Relaxed point defects in TiMnAl (P4122)

Each is one defect in a periodic cell, named by the atoms that it adds and removes. Nearby atoms may have rearranged, and its site needn't be the most stable one. Unless it was free, the lattice is the bulk crystal's, which may come from another functional.

One Ti vacancy (Al16Mn16Ti15, net moment 7.6 μB), relaxed in r2SCAN:
47
Lattice="-5.0996 4.9378 7.0269 0 9.8755 14.0537 0 10.1061 -0.1627" pbc="T T T"
Mn -1.229 10.085 1.626
Al -1.17 2.504 1.724
Mn -1.187 5.027 1.68
Al -1.2 7.558 1.673
Al -2.511 8.863 3.433
Al -2.511 3.737 3.533
Ti -1.205 11.254 4.225
Ti -1.276 6.205 4.323
Ti -1.265 8.782 6.108
Ti -1.235 13.845 6.065
Al -2.505 11.245 6.903
Al -2.526 6.126 7.022
Ti -3.884 8.777 7.856
Ti -3.891 13.828 7.875
Al -1.195 7.451 8.735
Al -1.172 12.484 8.703
Mn -1.205 15.021 8.654
Mn -1.178 9.955 8.763
Ti -3.895 16.239 9.486
Ti -3.89 11.187 9.561
Al -2.532 8.774 10.525
Mn -5.077 13.812 10.501
Al -2.516 13.779 10.455
Mn -5.077 8.744 10.583
Al -1.281 16.15 11.264
Ti -1.258 11.128 11.379
Al -3.861 12.433 12.238
Mn -3.886 14.957 12.214
Al -3.879 17.493 12.17
Mn -3.905 9.905 12.285
Ti -1.26 13.702 13.142
Ti -1.342 18.792 13.09
Mn -5.078 16.11 13.908
Mn -5.085 11.058 13.977
Al -2.518 11.082 14.029
Al -2.531 16.115 13.989
Ti -3.881 18.733 14.812
Ti -3.863 13.677 14.897
Ti -3.884 21.131 16.434
Ti -3.901 16.068 16.656
Mn -5.069 18.763 17.521
Mn -5.072 13.473 17.745
Mn -3.884 19.999 19.194
Mn -3.877 14.761 19.345
Al -3.876 17.374 19.276
Mn -5.062 21.236 20.835
Mn -5.086 15.961 21.012

One Mn vacancy (Al16Mn15Ti16, net moment 9.9 μB), relaxed in r2SCAN:
47
Lattice="-5.0996 4.9378 7.0269 0 9.8755 14.0537 0 10.1061 -0.1627" pbc="T T T"
Mn -1.237 10.089 1.628
Al -1.226 2.507 1.746
Al -1.211 7.566 1.676
Al -2.545 3.831 3.515
Mn -0.016 3.824 3.551
Mn -0.012 9.01 3.613
Ti -1.37 11.321 4.214
Ti -1.294 6.222 4.338
Ti -1.294 13.817 5.999
Ti -1.37 8.719 6.123
Mn -0.012 11.03 6.724
Mn -0.016 6.109 6.948
Al -2.566 11.169 6.926
Al -2.545 6.102 6.985
Ti -3.903 13.816 7.803
Ti -3.915 8.738 7.872
Mn -1.237 9.95 8.709
Al -1.211 12.474 8.661
Mn -1.27 15.01 8.651
Al -1.226 7.426 8.754
Ti -3.904 16.285 9.422
Ti -3.914 11.161 9.574
Al -2.547 8.75 10.529
Al -2.557 13.82 10.48
Mn -0.033 13.805 10.502
Mn -0.017 8.746 10.575
Ti -1.218 16.285 11.209
Ti -1.302 11.176 11.34
Al -3.879 17.45 12.13
Mn -3.945 9.904 12.277
Al -3.879 12.465 12.261
Ti -1.302 18.739 13.051
Ti -1.218 13.63 13.182
Al -2.557 16.095 13.91
Mn -0.033 16.109 13.889
Al -2.547 11.059 14.024
Mn -0.017 11.063 13.978
Ti -3.914 18.754 14.816
Ti -3.904 13.63 14.968
Mn -1.27 14.905 15.74
Ti -3.915 21.177 16.519
Ti -3.903 16.099 16.588
Al -2.566 18.746 17.465
Al -3.883 17.356 19.247
Mn -3.954 19.895 19.222
Al -3.883 22.434 19.197
Mn -3.958 14.842 19.304

One Al vacancy (Al15Mn16Ti16, net moment 7.1 μB), relaxed in r2SCAN:
47
Lattice="-5.0996 4.9378 7.0269 0 9.8755 14.0537 0 10.1061 -0.1627" pbc="T T T"
Al -1.244 2.515 1.748
Al -1.256 7.568 1.669
Mn -0.047 8.88 3.47
Mn -0.032 3.869 3.712
Ti -1.338 11.283 4.246
Ti -1.397 6.263 4.295
Ti -1.322 8.787 6.074
Ti -1.451 13.783 6.059
Mn -0.028 5.909 6.745
Mn -0.051 11.266 6.806
Al -2.575 11.17 6.9
Al -2.594 6.13 7.009
Ti -3.959 13.806 7.795
Ti -3.924 8.769 7.89
Mn -1.264 15.016 8.629
Al -1.207 7.432 8.713
Mn -1.297 9.963 8.718
Al -1.26 12.486 8.673
Ti -3.942 11.226 9.528
Ti -3.944 16.234 9.511
Al -2.575 13.809 10.444
Mn -0.046 13.812 10.495
Al -2.567 8.753 10.583
Mn -0.038 8.772 10.556
Ti -1.245 11.245 11.293
Ti -1.383 16.266 11.27
Al -3.906 12.437 12.234
Mn -3.975 15.011 12.158
Mn -3.899 17.617 12.202
Ti -1.324 13.686 13.145
Ti -1.248 18.683 13.083
Mn -0.041 16.116 13.906
Al -2.579 16.168 13.914
Al -2.585 11.027 13.974
Mn -0.063 11.057 13.967
Ti -3.928 13.734 14.887
Ti -3.945 18.703 14.926
Mn -1.297 19.969 15.666
Mn -1.29 14.921 15.753
Ti -3.931 21.155 16.508
Ti -3.936 16.142 16.595
Al -2.573 18.767 17.494
Al -2.581 13.691 17.556
Mn -3.996 19.905 19.223
Al -3.933 22.415 19.162
Mn -3.982 14.848 19.299
Al -3.913 17.39 19.28
